Relaxed structures: AgAlO2

In AgAlO2, one Al atom in 7 was replaced by Cd, Sn or Pb. All runs used one cell of 28 atoms, in which the atoms and the lattice relaxed.

AgAlO2 (R-3m), relaxed in r2SCAN+SOC:
{"group": "R-3m", "cell": {"a": 2.88, "c": 18.388}, "sites": [["Ag", "3a", 0, 0, 0], ["Al", "3b", 0, 0, 0.5], ["O", "6c", 0, 0, 0.1148]]}

Cd substituting for Al in AgAlO2 (R-3m), 1 in 7, relaxed in r2SCAN:
{"group": "R-3", "cell": {"a": 7.803, "c": 18.303}, "sites": [["Ag", "3b", 0, 0, 0.5], ["Ag", "18f", 0.0472, 0.8036, 0.1676], ["Al", "18f", 0.0428, 0.81, 0.6666], ["Cd", "3a", 0, 0, 0], ["O", "6c", 0, 0, 0.384], ["O", "18f", 0.0426, 0.8073, 0.2809], ["O", "18f", 0.055, 0.7805, 0.0557]]}

Cd substituting for Al in AgAlO2 (R-3m), 1 in 7, relaxed in PBEsol:
{"group": "R-3", "cell": {"a": 7.799, "c": 18.208}, "sites": [["Ag", "3a", 0, 0, 0], ["Ag", "18f", 0.0472, 0.2439, 0.6677], ["Al", "18f", 0.0429, 0.2331, 0.1665], ["Cd", "3b", 0, 0, 0.5], ["O", "6c", 0, 0, 0.1153], ["O", "18f", 0.0424, 0.2351, 0.7806], ["O", "18f", 0.055, 0.2742, 0.5561]]}

Cd substituting for Al in AgAlO2 (R-3m), 1 in 7, relaxed in r2SCAN+SOC:
{"group": "R-3", "cell": {"a": 7.802, "c": 18.299}, "sites": [["Ag", "3a", 0, 0, 0], ["Ag", "18f", 0.0473, 0.2435, 0.6676], ["Al", "18f", 0.0428, 0.2328, 0.1666], ["Cd", "3b", 0, 0, 0.5], ["O", "6c", 0, 0, 0.116], ["O", "18f", 0.0427, 0.2353, 0.7809], ["O", "18f", 0.055, 0.2745, 0.5557]]}

Sn substituting for Al in AgAlO2 (R-3m), 1 in 7, relaxed in r2SCAN:
{"group": "R-3", "cell": {"a": 7.722, "c": 18.882}, "sites": [["Ag", "3b", 0, 0, 0.5], ["Ag", "18f", 0.0472, 0.808, 0.1688], ["Al", "18f", 0.0408, 0.8109, 0.6664], ["O", "6c", 0, 0, 0.3847], ["O", "18f", 0.0441, 0.8077, 0.2833], ["O", "18f", 0.0514, 0.7974, 0.0529], ["Sn", "3a", 0, 0, 0]]}

Sn substituting for Al in AgAlO2 (R-3m), 1 in 7, relaxed in PBEsol:
{"group": "R-3", "cell": {"a": 7.729, "c": 18.742}, "sites": [["Ag", "3a", 0, 0, 0], ["Ag", "18f", 0.0472, 0.2394, 0.6688], ["Al", "18f", 0.0408, 0.23, 0.1664], ["O", "6c", 0, 0, 0.1147], ["O", "18f", 0.0438, 0.2363, 0.7827], ["O", "18f", 0.0516, 0.2549, 0.5536], ["Sn", "3b", 0, 0, 0.5]]}

Sn substituting for Al in AgAlO2 (R-3m), 1 in 7, relaxed in r2SCAN+SOC:
{"group": "R-3", "cell": {"a": 7.721, "c": 18.878}, "sites": [["Ag", "3a", 0, 0, 0], ["Ag", "18f", 0.0472, 0.2392, 0.6688], ["Al", "18f", 0.0408, 0.2298, 0.1664], ["O", "6c", 0, 0, 0.1153], ["O", "18f", 0.0441, 0.2364, 0.7833], ["O", "18f", 0.0514, 0.254, 0.5529], ["Sn", "3b", 0, 0, 0.5]]}

Sn substituting for Al in AgAlO2 (R-3m), 1 in 7, relaxed in HSE06:
{"group": "R-3", "cell": {"a": 7.745, "c": 18.841}, "sites": [["Ag", "3a", 0, 0, 0], ["Ag", "18f", 0.0471, 0.239, 0.6689], ["Al", "18f", 0.0408, 0.2299, 0.1663], ["O", "6c", 0, 0, 0.115], ["O", "18f", 0.0442, 0.2363, 0.7834], ["O", "18f", 0.0513, 0.2531, 0.5529], ["Sn", "3b", 0, 0, 0.5]]}

Pb substituting for Al in AgAlO2 (R-3m), 1 in 7, relaxed in r2SCAN:
{"group": "R-3", "cell": {"a": 7.827, "c": 18.675}, "sites": [["Ag", "3b", 0, 0, 0.5], ["Ag", "18f", 0.0472, 0.8041, 0.169], ["Al", "18f", 0.0386, 0.8111, 0.6665], ["O", "6c", 0, 0, 0.384], ["O", "18f", 0.042, 0.8067, 0.2826], ["O", "18f", 0.055, 0.7832, 0.0553], ["Pb", "3a", 0, 0, 0]]}

Pb substituting for Al in AgAlO2 (R-3m), 1 in 7, relaxed in PBEsol:
{"group": "R-3", "cell": {"a": 7.841, "c": 18.496}, "sites": [["Ag", "3b", 0, 0, 0.5], ["Ag", "18f", 0.0472, 0.8033, 0.1689], ["Al", "18f", 0.0386, 0.8108, 0.6665], ["O", "6c", 0, 0, 0.3846], ["O", "18f", 0.0415, 0.8065, 0.2819], ["O", "18f", 0.0556, 0.781, 0.0561], ["Pb", "3a", 0, 0, 0]]}

Pb substituting for Al in AgAlO2 (R-3m), 1 in 7, relaxed in r2SCAN+SOC:
{"group": "R-3", "cell": {"a": 7.823, "c": 18.681}, "sites": [["Ag", "3a", 0, 0, 0], ["Ag", "18f", 0.0472, 0.243, 0.6691], ["Al", "18f", 0.0387, 0.2276, 0.1665], ["O", "6c", 0, 0, 0.1159], ["O", "18f", 0.042, 0.2353, 0.7826], ["O", "18f", 0.0549, 0.2715, 0.5553], ["Pb", "3b", 0, 0, 0.5]]}

Pb substituting for Al in AgAlO2 (R-3m), 1 in 7, relaxed in HSE06:
{"group": "R-3", "cell": {"a": 7.844, "c": 18.643}, "sites": [["Ag", "3b", 0, 0, 0.5], ["Ag", "18f", 0.0473, 0.8042, 0.1692], ["Al", "18f", 0.0387, 0.8111, 0.6665], ["O", "6c", 0, 0, 0.3842], ["O", "18f", 0.0423, 0.807, 0.2827], ["O", "18f", 0.0545, 0.785, 0.0552], ["Pb", "3a", 0, 0, 0]]}
